Relaxed structures: Ibam SiS2(110) on Fd-3m Ge(100)

2 cells of SiS2(110) on 4 of Ge(100), with [001] along [001]; the film is strained by +2.8% and +2.4% in the plane and −0.7% along its normal. The learned potential PET-MAD placed the film on the substrate, for up to three pairs of terminations. DFT then relaxed up to 6 Å on each side of the interface, with the rest of the substrate held and the rest of the film rigid, and the same atoms of each slab alone.

The interface (64 Ge, 8 H, 32 S and 16 Si atoms), relaxed in r2SCAN+rVV10:
120
Lattice="4.0008 4.0008 0 -8.0016 8.0016 0 0 0 56" pbc="T T F"
H -1.188 2.007 7.299
H 1.194 2.016 7.294
H -5.189 6.008 7.299
H -2.807 6.016 7.294
H -1.188 6.008 7.299
H 1.194 6.016 7.294
H -5.189 10.009 7.299
H -2.807 10.017 7.294
Ge 0.005 2.009 8.238
Ge -3.996 6.01 8.238
Ge 0.005 6.01 8.238
Ge -3.996 10.011 8.238
Ge 0.003 0.008 9.616
Ge -3.997 4.009 9.616
Ge 0.003 4.009 9.616
Ge -3.997 8.01 9.616
Ge -1.997 4.005 11.025
Ge 2.004 4.005 11.025
Ge -5.998 8.006 11.025
Ge -1.997 8.006 11.025
Ge -2 2.005 12.446
Ge 2.001 2.005 12.446
Ge -6 6.005 12.446
Ge -2 6.005 12.446
Ge 0 2 13.863
Ge -4.001 6.001 13.863
Ge 0 6.001 13.863
Ge -4.001 10.002 13.863
Ge 0 0 15.277
Ge -4.001 4.001 15.277
Ge 0 4.001 15.277
Ge -4.001 8.002 15.277
Ge -2 4.001 16.692
Ge 2 4.001 16.692
Ge -6.001 8.002 16.692
Ge -2 8.002 16.692
Ge -2 2 18.106
Ge 2 2 18.106
Ge -6.001 6.001 18.106
Ge -2 6.001 18.106
Ge 0 2 19.52
Ge -4.001 6.001 19.52
Ge 0 6.001 19.52
Ge -4.001 10.002 19.52
Ge 0 0 20.935
Ge -4.001 4.001 20.935
Ge 0 4.001 20.935
Ge -4.001 8.002 20.935
Ge -2 4.001 22.349
Ge 2 4.001 22.349
Ge -6.001 8.002 22.349
Ge -2 8.002 22.349
Ge -2 2 23.764
Ge 2 2 23.764
Ge -6.001 6.001 23.764
Ge -2 6.001 23.764
Ge 0 2.005 25.104
Ge -3.995 5.992 25.14
Ge -0.011 6.025 25.237
Ge -3.999 9.975 25.232
Ge 0.024 0.078 26.551
Ge -0.039 3.927 26.567
Ge -3.957 7.907 26.638
Ge -4.056 4.082 26.659
Ge 2.002 4.002 27.959
Ge -6.034 7.83 28.022
Ge -1.974 4.132 28.07
Ge -2.018 8.027 28.174
Ge 1.042 6.051 28.942
Ge -5.082 9.917 28.924
Ge -1.416 6.013 29.621
Ge -2.61 10.017 29.676
S 1.345 2.238 31.193
S -4.008 4.456 31.444
S 1.967 5.621 32.205
S -3.568 7.967 32.256
Si 2.05 3.549 32.741
Si 0.036 1.516 32.752
Si -3.503 5.929 32.912
Si -1.511 7.922 32.88
S -3.878 11.448 33.248
S -1.466 5.894 33.563
S 0.71 2.873 34.266
S -4.98 5.375 34.368
S -2.554 2.659 35.996
S -4.55 8.66 35.998
S -1.935 6.045 37.121
S -7.937 8.046 37.121
Si -1.84 3.949 37.556
Si 0.16 5.947 37.557
Si -5.841 7.947 37.557
Si -3.841 9.95 37.556
S 0.257 3.85 37.99
S -5.744 5.851 37.99
S -3.124 3.232 39.114
S -5.125 9.233 39.114
S -0.503 0.61 40.774
S -2.503 6.612 40.774
S 0.119 3.991 41.897
S -5.883 5.992 41.897
Si 0.214 1.895 42.332
Si 2.214 3.893 42.333
Si -3.787 5.893 42.333
Si -1.786 7.896 42.332
S -3.69 3.796 42.766
S -5.69 9.797 42.766
S -1.07 1.177 43.89
S -3.07 7.179 43.89
S -0.569 4.661 45.578
S -6.57 6.661 45.578
S -3.943 4.032 46.774
S -5.944 10.034 46.774
Si -1.833 3.922 47.145
Si 0.167 5.923 47.143
Si -5.834 7.923 47.143
Si -3.833 9.923 47.145
S -1.731 1.821 47.544
S -3.731 7.822 47.544
S -1.084 5.178 48.712
S -7.086 7.179 48.712

The strained slab of Ibam SiS2(110) alone (32 S and 16 Si atoms), relaxed in r2SCAN+rVV10:
48
Lattice="4.0008 4.0008 0 -8.0016 8.0016 0 0 0 30.72" pbc="T T F"
S 1.455 2.6 6.604
S -4.548 4.598 6.598
S -1.904 1.959 7.772
S -3.906 7.958 7.768
Si 0.199 1.856 8.17
Si 2.199 3.856 8.17
Si -3.804 5.854 8.165
Si -1.803 7.854 8.165
S -1.693 5.744 8.533
S -7.693 7.748 8.537
S 0.935 3.122 9.736
S -5.068 5.119 9.731
S -2.53 2.663 11.414
S -4.529 8.663 11.414
S -1.918 6.054 12.532
S -7.919 8.055 12.532
Si -1.823 3.958 12.966
Si 0.177 5.955 12.967
Si -5.824 7.956 12.967
Si -3.823 9.959 12.966
S 0.274 3.859 13.4
S -5.727 5.859 13.4
S -3.107 3.24 14.524
S -5.107 9.242 14.524
S -0.486 0.619 16.184
S -2.486 6.62 16.184
S 0.136 4 17.307
S -5.865 6 17.307
Si 0.231 1.903 17.742
Si 2.232 3.901 17.743
Si -3.77 5.902 17.743
Si -1.769 7.904 17.742
S -3.672 3.805 18.176
S -5.673 9.806 18.176
S -1.053 1.186 19.3
S -3.053 7.188 19.3
S -0.552 4.67 20.988
S -6.553 6.67 20.988
S -3.926 4.041 22.184
S -5.926 10.042 22.184
Si -1.815 3.931 22.555
Si 0.185 5.931 22.553
Si -5.816 7.932 22.553
Si -3.816 9.932 22.555
S -1.713 1.829 22.954
S -3.714 7.831 22.954
S -1.067 5.187 24.122
S -7.068 7.187 24.122
